Relaxed surfaces of La7Te6Rh2Pt2K (P-3m1)

Miller indices refer to the conventional cell with roughly a = 4.5 Å, c = 31.7 Å. A slab's termination, or an adsorbate's site, needn't be the most stable one. Unless it was free, the lattice is the bulk crystal's, which may come from another functional.

A (0001) slab with LaTe2 beyond the crystal's formula (1 K, 8 La, 2 Pt, 2 Rh and 8 Te atoms), relaxed in r2SCAN+D4:
21
Lattice="4.4218 0 0 -2.2109 3.8294 0 0 0 52.3673" pbc="T T F"
Te 2.211 1.276 7.846
La 0 0 9.566
Te 0 2.553 11.734
La 2.211 1.276 13.898
Pt 0 0 15.824
Rh 0 2.553 15.867
La 2.211 1.276 17.796
Te 0 0 19.944
La 0 2.553 21.936
Te 2.211 1.276 23.833
K 0 0 26.184
Te 0 2.553 28.534
La 2.211 1.276 30.431
Te 0 0 32.424
La 0 2.553 34.572
Pt 0 0 36.543
Rh 2.211 1.276 36.5
La 0 2.553 38.469
Te 2.211 1.276 40.633
La 0 0 42.801
Te 0 2.553 44.521

A (0001) slab (2 K, 14 La, 4 Pt, 4 Rh and 12 Te atoms), relaxed in r2SCAN+D4:
36
Lattice="4.4218 0 0 0 7.6588 0 0 0 48.4287" pbc="T T F"
K 0 0.006 8.167
Te 0 2.608 10.151
Te 2.211 6.319 10.165
La 2.211 1.29 12.022
La 0 5.088 12.084
Te 0 0.007 14.044
Te 2.211 3.816 14.068
La 0 2.548 16.212
La 2.211 6.383 16.208
Rh 2.211 1.275 18.147
Rh 0 5.105 18.144
Pt 2.211 3.828 18.174
Pt 0 7.657 18.172
La 0 2.553 20.088
La 2.211 6.38 20.086
Te 2.211 1.275 22.244
Te 0 5.106 22.245
La 0 0 24.215
La 2.211 3.829 24.214
Te 0 2.554 26.184
Te 2.211 6.383 26.184
La 2.211 1.277 28.341
La 0 5.108 28.342
Pt 0 0.001 30.254
Rh 0 2.555 30.282
Pt 2.211 3.831 30.257
Rh 2.211 6.383 30.284
La 2.211 1.281 32.217
La 0 5.105 32.221
Te 0 0.014 34.361
Te 2.211 3.822 34.385
La 2.211 6.4 36.344
La 0 2.54 36.407
Te 2.211 1.222 38.278
Te 0 5.169 38.263
K 2.211 3.824 40.262

A (0001) slab with La7Pt2Rh2Te6 beyond the crystal's formula (1 K, 14 La, 4 Pt, 4 Rh and 12 Te atoms), relaxed in r2SCAN+D4:
35
Lattice="4.4218 0 0 -2.2109 3.8294 0 0 0 76.5226" pbc="T T F"
Te 0 2.553 7.824
La 2.211 1.276 9.543
Te 0 0 11.707
La 0 2.553 13.874
Pt 0 0 15.83
Rh 2.211 1.276 15.8
La 0 2.553 17.747
Te 2.211 1.276 19.887
La 0 0 21.848
Te 0 2.553 23.825
La 2.211 1.276 25.994
Pt 0 0 27.903
Rh 0 2.553 27.927
La 2.211 1.276 29.869
Te 0 0 32.02
La 0 2.553 34.015
Te 2.211 1.276 35.912
K 0 0 38.261
Te 0 2.553 40.61
La 2.211 1.276 42.507
Te 0 0 44.502
La 0 2.553 46.653
Pt 0 0 48.62
Rh 2.211 1.276 48.596
La 0 2.553 50.529
Te 2.211 1.276 52.697
La 0 0 54.675
Te 0 2.553 56.636
La 2.211 1.276 58.776
Pt 0 0 60.693
Rh 0 2.553 60.723
La 2.211 1.276 62.649
Te 0 0 64.816
La 0 2.553 66.98
Te 2.211 1.276 68.699
